Relaxed point defects in Mg3ZnO4 (Pm-3m)

Each is one defect in a periodic cell, named by the atoms that it adds and removes. Nearby atoms may have rearranged, and its site needn't be the most stable one. Unless it was free, the lattice is the bulk crystal's, which may come from another functional.

One Mg vacancy (Mg77O104Zn26, charge -2), relaxed in r2SCAN:
207
Lattice="12.6681 4.2227 0 0 12.6681 -4.2227 4.2227 0 12.6681" pbc="T T T"
Mg 2.113 8.443 -2.11
O 4.226 8.441 -2.114
Mg 6.335 8.445 -2.111
O 2.126 10.537 -2.112
Mg 12.667 10.544 -2.098
Mg 4.213 10.563 -2.112
O 6.336 10.552 -2.112
Mg 8.448 10.552 -2.108
O 10.552 10.557 -2.112
Mg 2.049 12.733 -2.112
O 4.243 12.651 -2.111
Mg 6.336 12.664 -2.112
O 8.44 12.663 -2.111
Mg 10.553 12.665 -2.111
O 12.667 12.658 -2.118
Mg 8.457 14.788 -2.112
O 10.543 14.759 -2.113
Mg 12.668 14.751 -2.113
O 12.669 6.336 -0.154
O 4.244 2.109 -0.015
O 2.114 4.223 0
Zn 4.211 4.209 0.015
O 6.333 4.223 -0.004
Zn 8.455 4.238 0.008
O 10.553 4.223 -0.001
Mg 2.099 6.322 0.012
O 4.222 6.334 -0.003
Mg 6.329 6.333 -0.004
O 8.423 6.337 -0.018
O 2.118 8.446 0
Zn 4.218 8.445 -0.001
O 6.329 8.448 -0.002
Zn 8.459 8.436 0.01
O 10.556 8.447 0
Mg 10.571 10.545 0.012
Mg 2.099 10.569 -0.011
O 4.224 10.558 0.002
Mg 6.334 10.557 0
O 8.444 10.557 -0.002
O 12.669 10.575 -0.01
O 2.114 12.668 0
Zn 4.21 12.681 -0.014
O 6.338 12.666 0.002
Zn 8.45 12.668 0.002
O 10.55 12.668 0
Zn 12.669 12.668 0
O 8.445 14.779 0.003
Mg 10.57 14.792 -0.011
O 12.668 14.762 0.011
Mg 2.051 2.111 0.066
Zn 12.667 4.317 0.09
Mg 10.618 6.335 0.064
Zn 12.669 8.354 0.093
O 2.258 2.111 2.113
Mg 4.242 2.11 2.112
O 6.341 2.106 2.112
O 12.667 4.068 2.11
Mg 2.051 4.157 2.112
O 4.243 4.237 2.113
Mg 6.334 4.223 2.111
O 8.424 4.209 2.109
Mg 10.617 4.289 2.111
Mg 4.211 6.327 2.112
O 6.327 6.339 2.11
Mg 8.426 6.336 2.11
O 10.41 6.335 2.11
O 2.125 6.355 2.113
Mg 2.116 8.45 2.111
Mg 10.62 8.381 2.112
O 4.228 8.452 2.112
Mg 6.333 8.45 2.111
O 8.425 8.463 2.11
O 12.669 8.601 2.113
O 2.116 10.557 2.112
Mg 4.22 10.564 2.107
O 6.332 10.561 2.112
Mg 8.455 10.55 2.112
O 10.542 10.577 2.112
Mg 12.667 10.586 2.113
O 4.225 12.667 2.113
Mg 6.333 12.669 2.11
O 8.442 12.672 2.114
Mg 10.553 12.672 2.111
O 12.669 12.679 2.117
O 10.554 14.78 2.112
Mg 12.669 14.793 2.097
Zn 12.672 4.314 4.13
Zn 12.669 8.353 4.133
Mg 2.05 2.112 4.159
O 4.245 2.11 4.24
Mg 6.339 2.113 4.227
O 2.114 4.223 4.224
Zn 4.211 4.21 4.212
O 6.334 4.223 4.226
Zn 8.456 4.233 4.208
O 10.554 4.222 4.222
O 4.223 6.336 4.226
Mg 6.33 6.333 4.225
O 8.424 6.334 4.238
Mg 10.618 6.333 4.156
Zn 4.223 8.45 4.222
O 6.332 8.448 4.225
Zn 8.46 8.431 4.208
O 10.555 8.446 4.223
Mg 10.57 10.545 4.213
Mg 14.768 10.546 4.212
O 4.225 10.555 4.221
Mg 6.337 10.557 4.225
O 8.446 10.556 4.226
O 12.669 10.574 4.237
Zn 4.227 12.667 4.226
O 6.34 12.666 4.22
Zn 8.447 12.665 4.231
O 10.552 12.672 4.226
Zn 12.669 12.664 4.226
O 14.784 12.674 4.225
Mg 10.559 14.781 4.222
O 12.669 14.773 4.226
Mg 14.78 14.784 4.223
O 12.668 6.333 4.377
Mg 4.214 2.112 6.327
O 6.339 2.112 6.339
Mg 8.45 2.116 6.331
O 4.223 4.227 6.336
Mg 6.334 4.223 6.331
O 8.445 4.221 6.335
Mg 10.569 4.232 6.321
Mg 14.768 4.233 6.323
Mg 4.218 6.332 6.331
O 6.33 6.336 6.337
Mg 8.454 6.333 6.325
O 4.223 8.445 6.328
Mg 6.336 8.448 6.333
O 8.445 8.448 6.333
Mg 10.568 8.434 6.322
Mg 14.767 8.434 6.323
Mg 12.668 10.543 6.321
Mg 4.223 10.572 6.347
O 6.337 10.557 6.334
Mg 8.446 10.556 6.334
O 10.554 10.556 6.334
O 14.781 10.558 6.334
O 4.224 12.657 6.317
Mg 6.322 12.68 6.347
O 8.446 12.665 6.336
Mg 10.555 12.665 6.335
O 12.668 12.67 6.339
Mg 14.779 12.669 6.333
O 10.56 14.778 6.331
Mg 12.672 14.783 6.337
O 14.778 14.78 6.334
O 12.667 4.21 6.351
O 10.541 6.333 6.353
Mg 12.666 6.334 6.361
O 14.792 6.333 6.353
O 12.667 8.458 6.351
O 4.229 2.112 8.437
Mg 6.341 2.112 8.445
O 8.451 2.111 8.444
Zn 4.22 4.227 8.446
O 6.338 4.225 8.442
Zn 8.446 4.222 8.446
O 10.553 4.221 8.449
Zn 12.67 4.219 8.443
O 14.781 4.22 8.446
O 4.222 6.341 8.441
Mg 6.331 6.333 8.447
O 8.439 6.334 8.448
Mg 10.551 6.334 8.446
Mg 14.78 6.334 8.445
O 6.337 8.442 8.443
Zn 8.44 8.447 8.442
O 10.551 8.447 8.449
Zn 12.669 8.449 8.443
O 14.779 8.449 8.445
Zn 4.221 8.45 8.437
O 4.222 10.541 8.431
O 8.445 10.556 8.443
Mg 10.555 10.556 8.443
O 12.667 10.562 8.447
Mg 14.779 10.554 8.445
O 6.336 12.668 8.445
O 10.559 12.665 8.443
Zn 12.669 12.67 8.446
O 14.776 12.665 8.443
O 12.668 14.78 8.441
O 12.662 6.334 8.454
Mg 6.32 10.569 8.456
Zn 8.432 12.678 8.459
Mg 14.791 14.792 8.456
Mg 4.225 2.113 10.529
O 6.35 2.113 10.538
O 4.224 4.237 10.539
O 14.767 6.336 10.537
Mg 8.437 2.111 10.566
Mg 6.322 4.213 10.569
O 8.446 4.224 10.556
Mg 10.556 4.222 10.559
O 12.667 4.219 10.554
Mg 14.792 4.235 10.568
O 6.337 6.334 10.556
Mg 8.44 6.329 10.56
O 10.552 6.334 10.552
Mg 12.677 6.334 10.563
O 12.667 8.448 10.555
Mg 14.792 8.437 10.568
Mg 10.561 2.112 12.666
